Relaxed structures: P63mc GaN(10-10) on C2/m AlNbO4(001)

4 cells of GaN(10-10) on 3 of AlNbO4(001), with [1-210] along [1-10]; the film is strained by +4.0% and −0.6% in the plane and −0.7% along its normal. The learned potential PET-MAD placed the film on the substrate, for up to three pairs of terminations. DFT then relaxed up to 6 Å on each side of the interface, with the rest of the substrate held and the rest of the film rigid, and the same atoms of each slab alone.

The interface (18 Al, 56 Ga, 56 N, 18 Nb and 72 O atoms), relaxed in r2SCAN+rVV10:
220
Lattice="1.8774 6.0536 0 -9.3872 6.0536 0 0 0 50.4" pbc="T T F"
O -1.879 2.042 7.195
O -7.511 8.096 7.195
O -3.756 8.096 7.195
O -3.755 4.274 7.328
O 0 4.274 7.328
O -5.632 10.327 7.328
O -5.632 5.829 7.451
O -1.877 5.829 7.451
O -7.51 11.882 7.451
Al -5.632 3.841 7.575
Al -1.877 3.841 7.575
Al -7.509 9.894 7.575
Nb -7.51 6.357 7.842
Nb -3.755 6.357 7.842
Nb -0.001 6.357 7.842
O -5.633 3.739 9.365
O -1.879 3.739 9.365
O -7.511 9.792 9.365
O -7.511 6.489 9.631
O -3.756 6.489 9.631
O -0.001 6.489 9.631
Nb -5.635 3.883 11.148
Nb -1.88 3.883 11.148
Nb -7.513 9.937 11.148
O -3.756 4.408 11.346
O -0.002 4.408 11.346
O -5.634 10.462 11.346
Al -7.51 6.345 11.481
Al -3.755 6.345 11.481
Al 0 6.345 11.481
O -1.879 2.115 11.736
O -5.632 6.001 11.704
O -1.877 6.001 11.704
O -7.511 8.168 11.736
O -3.756 8.168 11.736
O -7.509 12.054 11.704
O -5.632 4.049 13.431
O -1.877 4.049 13.431
O -7.51 10.103 13.431
O -7.51 6.227 13.462
O -3.755 6.227 13.462
O 0 6.227 13.462
Al -5.632 5.876 13.672
Al -1.877 5.876 13.672
Al -7.51 11.929 13.672
O 0 1.758 13.84
O -5.632 7.811 13.84
O -1.877 7.811 13.84
Nb -1.877 2.283 14.047
Nb -7.51 8.337 14.047
Nb -3.755 8.337 14.047
O -5.632 5.721 15.499
O -1.877 5.721 15.499
O -7.51 11.775 15.499
O -1.877 2.424 15.834
O -7.51 8.478 15.834
O -3.755 8.478 15.834
Nb -5.632 5.863 17.286
Nb -1.877 5.863 17.286
Nb -7.51 11.916 17.286
O -7.51 6.388 17.493
O -3.755 6.388 17.493
O 0 6.388 17.493
Al -1.877 2.27 17.661
Al -7.51 8.323 17.661
Al -3.755 8.323 17.661
O 0 1.919 17.871
O -5.632 4.097 17.902
O -1.877 4.097 17.902
O -5.632 7.973 17.871
O -1.877 7.973 17.871
O -7.51 10.15 17.902
O -1.868 2.15 19.632
O -5.615 6.034 19.552
O -1.889 6.033 19.567
O -7.513 8.202 19.631
O -3.756 8.202 19.641
O -7.508 12.081 19.654
Al -5.646 7.867 19.789
Al 0.02 1.788 19.947
Al -1.865 7.844 19.888
O -3.777 3.716 20.04
O 0.013 3.737 20.029
O -5.635 9.797 19.952
Nb -1.87 4.249 20.129
Nb -5.648 4.272 20.158
Nb -7.504 10.314 20.278
O -5.716 7.714 21.595
O -1.739 7.623 21.732
O 0.025 1.694 21.811
O -1.9 4.408 21.896
O -5.785 4.558 21.937
O -7.447 10.401 22.067
Nb -5.667 7.881 23.356
Nb -1.967 7.652 23.525
O -3.866 3.802 23.606
Al -2.038 4.141 23.619
O -3.809 7.514 23.55
Nb -0.014 1.682 23.65
Al -5.492 4.513 23.679
O -7.474 8.48 23.754
O -0.271 3.701 23.897
O 1.272 6.032 23.854
Al -7.986 10.335 23.922
O -2.017 2.218 24.211
O -1.673 5.856 24.181
O -6.029 6.167 24.225
O -5.083 9.63 24.212
N -8.606 7.264 25.848
N -7.589 10.27 25.845
Ga -6.779 6.619 26.047
N -2.453 8.583 25.982
N -3.487 5.612 26.139
Ga -5.772 9.703 26.054
Ga -2.482 2.185 26.192
Ga -1.655 5.308 26.173
Ga 1.568 5.924 26.747
Ga 0.648 2.92 26.77
N -1.259 3.509 26.848
Ga -3.645 7.341 26.828
N -5.566 7.939 26.792
Ga -4.55 4.273 26.853
N -6.478 4.908 26.872
N -0.32 6.481 26.888
N -8.111 8.736 28.634
N -7.173 11.756 28.63
Ga -1.974 3.65 28.712
N -3.9 4.13 28.723
Ga -7.147 5.127 28.703
Ga -1.042 6.672 28.726
N -2.963 7.193 28.711
Ga -6.208 8.154 28.671
Ga 0.154 1.358 29.559
N -1.758 1.924 29.585
Ga 1.093 4.392 29.565
N -0.825 4.948 29.592
Ga -4.082 5.868 29.576
N -6.007 6.443 29.575
Ga -3.153 8.892 29.599
N -5.075 9.459 29.577
Ga -2.443 2.107 31.406
Ga -1.504 5.134 31.406
N -3.421 5.692 31.408
Ga -6.667 6.648 31.406
N -8.584 7.206 31.408
N -2.482 8.719 31.408
Ga -5.728 9.674 31.406
N -7.645 10.232 31.408
Ga 0.608 2.866 32.319
N -1.309 3.421 32.317
Ga -4.555 4.38 32.319
N -6.472 4.934 32.317
Ga 1.547 5.893 32.319
N -0.371 6.448 32.317
Ga -3.616 7.406 32.319
N -5.534 7.961 32.317
Ga -1.973 3.621 34.144
N -3.89 4.179 34.145
Ga -7.136 5.134 34.144
Ga -1.035 6.648 34.144
N -2.951 7.206 34.145
Ga -6.198 8.161 34.144
N -8.114 8.719 34.145
N -7.176 11.746 34.145
Ga 0.139 1.353 35.056
N -1.779 1.907 35.054
Ga 1.078 4.38 35.056
N -0.84 4.934 35.054
Ga -4.085 5.893 35.056
N -6.003 6.448 35.054
Ga -3.147 8.92 35.056
N -5.064 9.474 35.054
Ga -2.443 2.107 36.88
Ga -1.504 5.134 36.88
N -3.421 5.692 36.882
Ga -6.667 6.648 36.88
N -8.584 7.206 36.882
N -2.482 8.719 36.882
Ga -5.728 9.674 36.88
N -7.645 10.232 36.882
Ga 0.608 2.866 37.793
N -1.309 3.421 37.791
Ga -4.555 4.38 37.793
N -6.472 4.934 37.791
Ga 1.547 5.893 37.793
N -0.371 6.448 37.791
Ga -3.616 7.406 37.793
N -5.534 7.961 37.791
Ga -1.957 3.618 39.628
N -3.882 4.175 39.624
Ga -7.12 5.131 39.628
Ga -1.018 6.645 39.628
N -2.944 7.202 39.624
Ga -6.181 8.158 39.628
N -8.107 8.715 39.624
N -7.168 11.742 39.624
Ga 0.12 1.359 40.476
N -1.779 1.908 40.519
Ga 1.059 4.386 40.476
N -0.84 4.935 40.519
Ga -4.104 5.899 40.476
N -6.003 6.448 40.519
Ga -3.165 8.926 40.476
N -5.064 9.475 40.519
Ga -2.413 2.103 42.438
Ga -1.474 5.13 42.438
N -3.393 5.681 42.382
Ga -6.637 6.643 42.438
N -8.555 7.194 42.382
N -2.454 8.707 42.382
Ga -5.699 9.67 42.438
N -7.617 10.221 42.382
Ga 0.45 2.916 42.962
Ga -4.713 4.429 42.962
Ga 1.389 5.943 42.962
Ga -3.775 7.456 42.962
N -1.282 3.413 43.202
N -6.445 4.926 43.202
N -0.343 6.44 43.202
N -5.506 7.953 43.202

The strained slab of P63mc GaN(10-10) alone (56 Ga and 56 N atoms), relaxed in r2SCAN+rVV10:
112
Lattice="1.8774 6.0536 0 -9.3872 6.0536 0 0 0 30.24" pbc="T T F"
N -3.392 5.691 6.524
N -8.555 7.205 6.524
N -2.453 8.718 6.524
N -7.617 10.232 6.524
Ga -2.599 2.163 6.752
Ga -1.661 5.19 6.752
Ga -6.824 6.703 6.752
Ga -5.885 9.73 6.752
Ga 0.64 2.867 7.277
N -1.279 3.416 7.338
Ga -4.523 4.38 7.277
N -6.442 4.929 7.338
Ga 1.578 5.894 7.277
N -0.34 6.442 7.338
Ga -3.585 7.407 7.277
N -5.503 7.956 7.338
Ga -1.989 3.635 9.238
N -3.889 4.187 9.203
Ga -7.152 5.148 9.238
Ga -1.051 6.662 9.238
N -2.95 7.214 9.203
Ga -6.214 8.175 9.238
N -8.113 8.727 9.203
N -7.175 11.754 9.203
Ga 0.159 1.356 10.089
N -1.769 1.912 10.097
Ga 1.098 4.383 10.089
N -0.831 4.939 10.098
Ga -4.065 5.896 10.089
N -5.993 6.452 10.098
Ga -3.126 8.923 10.089
N -5.055 9.479 10.097
Ga -2.441 2.115 11.927
Ga -1.503 5.142 11.927
N -3.419 5.7 11.929
Ga -6.665 6.655 11.927
N -8.582 7.214 11.929
N -2.48 8.727 11.929
Ga -5.727 9.682 11.927
N -7.643 10.24 11.929
Ga 0.61 2.874 12.84
N -1.308 3.429 12.838
Ga -4.553 4.387 12.84
N -6.471 4.942 12.838
Ga 1.549 5.901 12.84
N -0.369 6.455 12.838
Ga -3.614 7.414 12.84
N -5.532 7.969 12.838
Ga -1.972 3.629 14.664
N -3.889 4.187 14.666
Ga -7.135 5.142 14.664
Ga -1.033 6.655 14.664
N -2.95 7.214 14.666
Ga -6.196 8.169 14.664
N -8.113 8.727 14.666
N -7.174 11.754 14.666
Ga 0.141 1.361 15.577
N -1.777 1.915 15.575
Ga 1.079 4.387 15.577
N -0.838 4.942 15.575
Ga -4.084 5.901 15.577
N -6.001 6.455 15.575
Ga -3.145 8.928 15.577
N -5.063 9.482 15.575
Ga -2.441 2.115 17.401
Ga -1.503 5.142 17.401
N -3.419 5.7 17.403
Ga -6.665 6.655 17.401
N -8.582 7.214 17.403
N -2.48 8.727 17.403
Ga -5.727 9.682 17.401
N -7.643 10.24 17.403
Ga 0.61 2.874 18.314
N -1.308 3.429 18.312
Ga -4.553 4.387 18.314
N -6.471 4.942 18.312
Ga 1.549 5.901 18.314
N -0.369 6.455 18.312
Ga -3.614 7.414 18.314
N -5.532 7.969 18.312
Ga -1.955 3.626 20.149
N -3.881 4.183 20.145
Ga -7.118 5.139 20.149
Ga -1.017 6.652 20.149
N -2.942 7.209 20.145
Ga -6.179 8.166 20.149
N -8.105 8.723 20.145
N -7.166 11.75 20.145
Ga 0.122 1.367 20.997
N -1.777 1.916 21.04
Ga 1.06 4.394 20.997
N -0.839 4.943 21.04
Ga -4.102 5.907 20.997
N -6.002 6.456 21.04
Ga -3.164 8.934 20.997
N -5.063 9.483 21.04
N -3.391 5.689 22.903
N -8.554 7.202 22.903
N -2.452 8.715 22.903
N -7.615 10.229 22.903
Ga -2.412 2.111 22.959
Ga -1.473 5.138 22.959
Ga -6.636 6.651 22.959
Ga -5.697 9.678 22.959
Ga 0.451 2.924 23.483
Ga -4.712 4.437 23.483
Ga 1.39 5.951 23.483
Ga -3.773 7.464 23.483
N -1.28 3.421 23.723
N -6.443 4.934 23.723
N -0.342 6.447 23.723
N -5.504 7.961 23.723
